Relaxed structures: amorphous Si89Mg11 oxide

A learned potential made each cell by melting and quenching, and DFT then relaxed it at 0 K.

A cell of the glass, with its volume free (Mg4O66Si31), relaxed in r2SCAN+rVV10:
101
Lattice="11.3865 0 0 0 11.3865 0 0 0 11.3865" pbc="T T T"
O 5.771 0.482 0.141
O 10.183 3.796 0.315
O 3.705 5.909 0.252
O 3.462 2.945 0.429
O 1.545 10.28 0.506
Si 5.707 10.321 0.486
O 4.081 9.967 0.744
O 10.423 10.977 0.828
Si 8.801 3.132 1.005
O 1.198 5.001 0.956
O 0.93 2.412 1.07
Si 0.116 3.839 1.212
Si 2.794 10.57 1.45
Si 2.49 2.267 1.515
O 5.658 7.275 1.519
O 9.327 1.756 1.743
Si 4.338 6.378 1.674
O 2.889 0.758 1.818
O 6.412 9.694 1.774
Si 10.03 0.382 2.203
O 8.445 4.139 2.251
O 3.151 7.332 2.292
O 4.418 4.97 2.521
O 10.982 3.89 2.793
Si 6.185 8.319 2.766
O 2.489 3.119 2.916
O 2.427 9.887 2.94
O 9.882 6.337 3.016
O 8.975 10.911 3.08
O 11.333 0.625 3.167
Si 9.561 4.818 3.2
Si 3.301 8.526 3.369
O 7.705 8.567 3.399
Si 3.665 4.061 3.604
O 4.818 8.977 3.558
Mg 0.456 2.416 3.804
O 6.123 6.914 3.83
Si 8.519 9.729 4.064
O 4.613 2.961 4.342
Mg 10.768 7.009 4.521
Mg 1.152 11.05 4.489
O 3.02 4.991 4.727
O 2.539 7.982 4.683
O 9.897 8.999 4.671
O 9.202 4.467 4.768
O 0.479 5.511 5
O 1.584 1.481 5.208
O 6.167 4.81 5.296
Si 6.038 6.431 5.311
O 7.742 10.328 5.385
Si 5.54 3.375 5.588
O 10.963 2.853 5.71
Si 1.799 5.19 5.801
O 6.652 2.225 5.864
O 4.679 6.954 6.038
O 0.486 10.015 5.981
Si 3.205 7.58 6.114
Si 9.845 3.975 6.153
Si 10.532 9.228 6.2
Si 1.017 2.383 6.412
O 7.19 6.865 6.399
O 10.595 7.593 6.545
O 1.771 3.794 6.672
O 2.259 6.433 6.773
O 3.239 9.008 6.842
O 4.758 3.533 7.039
Si 7.993 10.472 6.98
O 8.758 3.201 7.06
Si 7.614 2.1 7.166
O 10.384 5.096 7.189
O 9.437 9.775 7.263
O 8.203 0.644 7.356
O 0.699 1.629 7.789
Si 10.197 6.576 7.796
O 6.813 9.931 7.928
Si 7.144 6.569 7.998
O 6.495 5.104 8.349
Si 2.976 9.611 8.302
O 2.474 11.141 8.281
Si 5.64 3.755 8.374
O 8.706 6.705 8.408
O 6.69 2.468 8.502
O 6.211 7.585 8.814
Si 1.51 0.859 8.948
O 11.221 6.925 8.966
O 1.82 8.725 8.965
O 4.398 9.545 9.035
Si 5.965 9.157 9.1
O 2.515 1.941 9.624
O 4.755 3.43 9.706
Si 0.698 7.972 9.825
O 0.438 0.253 9.992
O 2.303 4.565 10.013
Si 3.208 3.242 10.237
O 11.123 9.101 10.48
Mg 6.328 1.978 10.612
O 6.376 9.517 10.594
O 1.482 7.078 10.897
Si 0.142 10.526 11.148
Si 2.166 5.678 11.22
O 7.677 2.991 11.326

A cell of the glass, with its volume free (Mg4O66Si31), relaxed in r2SCAN+rVV10:
101
Lattice="11.3592 0 0 0 11.3592 0 0 0 11.3592" pbc="T T T"
Mg 4.915 8.86 0
O 4.688 7.002 0.164
O 10.938 9.684 0.289
O 10.667 1.227 0.588
Mg 4.619 11.349 0.735
Si 9.154 0.657 0.788
O 9.347 5.37 0.83
Si 4.174 5.709 0.885
Mg 6.554 2.844 1.169
O 8.046 1.637 1.256
O 1.104 4.759 1.433
O 4.829 1.811 1.47
O 5.436 4.796 1.519
Si 10.342 9.315 1.72
O 9.618 7.876 1.823
O 4.67 9.677 1.772
O 9.177 10.586 1.91
O 7.384 6.414 2.054
Si 8.994 6.386 2.052
O 3.233 5.927 2.224
O 2.867 3.304 2.709
Si 2.172 4.761 2.686
Si 6.558 5.147 2.688
O 7.297 3.735 2.817
O 0.14 9.533 2.79
Si 4.008 2.144 2.887
O 6.953 9.261 2.957
O 3.167 0.752 3.227
Si 5.324 9.277 3.158
Si 8.031 10.41 3.271
O 9.444 5.753 3.469
O 7.487 0.431 3.684
O 4.831 7.829 3.708
Mg 6.86 2.164 3.988
O 1.268 5.082 3.989
O 5.011 2.45 4.065
O 2.39 9.792 4.124
O 6.156 5.672 4.166
Si 0.914 9.211 4.179
O 9.107 9.703 4.269
O 4.915 10.37 4.296
O 0.926 7.627 4.38
Si 3.429 11.01 4.387
O 10.108 3.423 4.63
Si 4.894 6.54 4.645
O 10.073 0.738 4.814
O 3.691 5.401 4.755
Si 9.646 4.979 4.87
Si 0.9 6.193 5.099
Si 9.979 10.551 5.334
O 0.096 9.915 5.401
Si 9.661 2.128 5.49
O 10.788 5.812 5.635
O 8.013 2.356 5.692
O 3.217 0.179 5.888
O 8.35 4.898 5.895
Si 3.431 5.784 6.343
O 4.663 6.903 6.263
O 1.885 6.245 6.405
O 5.931 3.704 6.536
Si 7.541 3.676 6.594
O 9.212 10.49 6.732
O 10.207 2.128 6.995
O 1.399 1.563 7.116
Si 2.867 0.897 7.265
O 3.993 2.038 7.531
O 3.674 4.655 7.461
Si 4.735 3.454 7.638
Si 0.169 2.217 7.908
O 0.521 3.779 8.107
O 8.836 8.151 8.051
Si 8.962 9.788 8.15
O 7.928 3.441 8.158
O 10.508 6.005 8.282
O 2.794 11.225 8.499
O 7.586 10.398 8.732
Si 9.506 7.041 9.014
O 10.287 10.085 9.034
O 5.477 3.526 9.091
Si 11.238 4.834 9.127
O 11.184 1.532 9.327
Si 6.979 3.017 9.412
O 6.916 1.447 9.728
O 1.325 9.335 9.698
O 8.394 6.167 9.833
Si 2.353 10.591 9.933
O 10.054 4.121 10.025
O 10.475 7.749 10.106
Si 11.133 9.222 10.11
Si 7.272 11.232 10.098
O 1.012 5.331 10.163
Si 8.823 4.881 10.749
O 1.547 0.319 10.842
Si 0.463 1.504 10.826
O 7.53 3.821 10.764
O 3.62 10.188 10.775
O 8.733 11.246 10.803
O 1.304 2.861 11.034
O 6.152 10.572 11.007
Si 1.689 4.407 11.323
O 3.293 4.676 11.302

A cell of the glass, with its volume free (Mg4O66Si31), relaxed in r2SCAN+rVV10:
101
Lattice="11.3928 0 0 0 11.3928 0 0 0 11.3928" pbc="T T T"
Mg 2.397 3.944 0.113
Si 7.851 6.51 0.193
Si 5.871 4.215 0.379
O 1.837 8.206 0.4
O 6.484 10.362 0.385
O 2.681 10.642 0.448
Si 3.163 9.104 0.537
O 9.836 0.366 0.628
O 2.684 1.803 0.744
O 11.006 7.062 0.792
O 7.401 7.934 0.785
O 4.376 4.717 0.932
O 8.796 5.803 1.302
Mg 11.051 3.47 1.377
Si 7.17 9.371 1.46
O 6.763 3.654 1.562
Si 8.948 0.218 1.997
O 7.604 1.13 1.977
O 1.733 3.717 1.966
Si 10.141 6.4 1.961
O 3.762 8.865 2.026
O 8.526 10.036 2.028
O 9.319 3.035 2.061
Si 2.026 2.176 2.198
O 0.496 1.577 2.369
Si 7.803 2.727 2.362
Si 4.444 5.22 2.538
O 10.949 5.114 2.607
O 5.676 6.154 2.813
O 6.234 9.134 2.776
O 3.007 5.937 2.894
O 9.812 7.397 3.164
O 4.573 3.789 3.335
Si 4.667 9.344 3.275
O 9.76 0.565 3.364
O 2.862 1.593 3.415
O 4.377 10.882 3.62
Si 11.03 1.465 3.775
O 7.18 2.915 3.882
Mg 6.423 7.404 4.001
Si 11.069 4.601 4.192
O 10.843 3.002 4.322
Si 2.269 6.083 4.312
Si 3.809 0.767 4.422
Si 5.658 3.135 4.368
O 1.206 4.916 4.646
O 1.569 7.529 4.559
O 4.707 8.411 4.588
Si 9.477 7.085 4.754
O 0.432 0.644 4.899
O 5.023 1.725 4.868
O 10.037 5.533 5.007
O 7.955 7.28 5.062
O 3.476 6.028 5.433
O 10.496 8.116 5.516
O 5.656 4.221 5.581
O 2.916 0.284 5.682
Si 0.679 8.2 5.771
O 1.202 9.711 5.913
Si 1.363 11.322 6.002
Si 4.486 5.06 6.274
Mg 4.114 7.924 6.355
O 5.288 6.311 7.008
O 1.055 7.352 7.117
O 3.563 4.128 7.191
O 0.938 0.431 7.457
O 10.04 6.639 8.004
O 3.986 8.722 8.04
O 7.565 5.585 8.226
Si 0.242 6.685 8.355
O 4.971 2.296 8.47
Si 6.035 6.034 8.48
O 0.721 5.164 8.645
O 0.12 2.563 8.748
Si 4.072 3.665 8.679
Si 0.539 1.015 8.9
Si 8.995 5.822 8.943
O 5.141 4.849 9.075
O 6.071 9.887 9.229
O 5.897 7.372 9.327
Si 4.945 8.71 9.296
O 9.716 4.425 9.369
O 10.693 0.179 9.514
Si 11.31 3.995 9.478
O 0.459 7.565 9.687
O 2.957 3.532 9.764
O 1.788 0.785 9.887
O 6.881 0.857 9.867
Si 5.493 1.68 9.873
O 8.727 6.75 10.25
O 8.573 10.245 10.221
Si 7.01 10.677 10.254
O 4.374 0.671 10.463
Si 10.024 10.767 10.734
O 5.657 2.955 10.832
O 4.201 8.748 10.754
Si 2.881 0.62 11.035
O 0.38 3.931 11.021
O 6.651 5.506 11.19
Si 0.345 8.109 11.197
O 10.949 9.516 11.182
